Relaxed point defects in CoFe7 (Im-3m)

Each is one defect in a periodic cell, named by the atoms that it adds and removes. Nearby atoms may have rearranged, and its site needn't be the most stable one. Unless it was free, the lattice is the bulk crystal's, which may come from another functional.

One Fe vacancy (Co8Fe55, net moment 162.1 μB), relaxed in r2SCAN:
63
Lattice="5.6941 5.6941 -5.6941 5.6941 5.6941 5.6941 5.6941 -5.6941 5.6941" pbc="T T T"
Co 2.847 2.847 -2.847
Fe 5.694 2.847 -2.847
Fe 5.694 5.637 -2.847
Fe 8.531 5.713 -2.847
Fe 1.43 1.419 -1.42
Fe 4.264 1.42 -1.419
Fe 7.124 1.42 -1.419
Fe 9.958 1.419 -1.42
Fe 7.124 4.274 -1.419
Fe 9.958 4.275 -1.42
Fe 9.967 7.111 -1.417
Fe 2.847 0 0
Fe 8.541 0 0
Co 11.388 0.017 0.017
Fe 5.694 2.847 -0.001
Fe 8.551 2.847 0.019
Fe 8.541 5.694 0
Co 11.388 5.677 0.017
Fe 11.388 8.541 0.001
Fe 1.43 -1.42 1.419
Fe 4.264 -1.419 1.42
Fe 7.124 -1.419 1.42
Fe 9.958 -1.42 1.419
Fe 4.273 1.417 1.417
Fe 7.115 1.417 1.417
Fe 7.115 4.277 1.417
Fe 7.124 7.113 1.42
Fe 9.958 7.114 1.419
Fe 10.028 1.496 1.496
Fe 12.748 1.496 1.496
Fe 10.028 4.198 1.496
Fe 12.748 4.198 1.496
Co 2.847 -2.847 2.847
Fe 5.694 -2.847 2.847
Fe 5.694 -0.001 2.847
Fe 8.551 0.019 2.847
Co 2.894 2.847 2.847
Fe 5.694 2.847 2.847
Co 8.495 2.847 2.847
Fe 8.551 5.675 2.847
Fe 14.225 5.675 2.847
Fe 11.388 5.751 2.847
Fe 10.028 1.496 4.198
Fe 12.748 1.496 4.198
Fe 10.028 4.198 4.198
Fe 12.748 4.198 4.198
Fe 7.124 -1.419 4.274
Fe 9.958 -1.42 4.275
Fe 7.115 1.417 4.277
Fe 7.115 4.277 4.277
Fe 15.661 4.277 4.277
Fe 5.694 -2.847 5.637
Fe 8.531 -2.847 5.713
Fe 8.541 0 5.694
Co 11.388 0.017 5.677
Fe 8.551 2.847 5.675
Fe 14.225 2.847 5.675
Co 11.388 5.677 5.677
Fe 11.388 2.847 5.751
Fe 9.967 -1.417 7.111
Fe 7.124 1.42 7.113
Fe 9.958 1.419 7.114
Fe 11.388 0.001 8.541
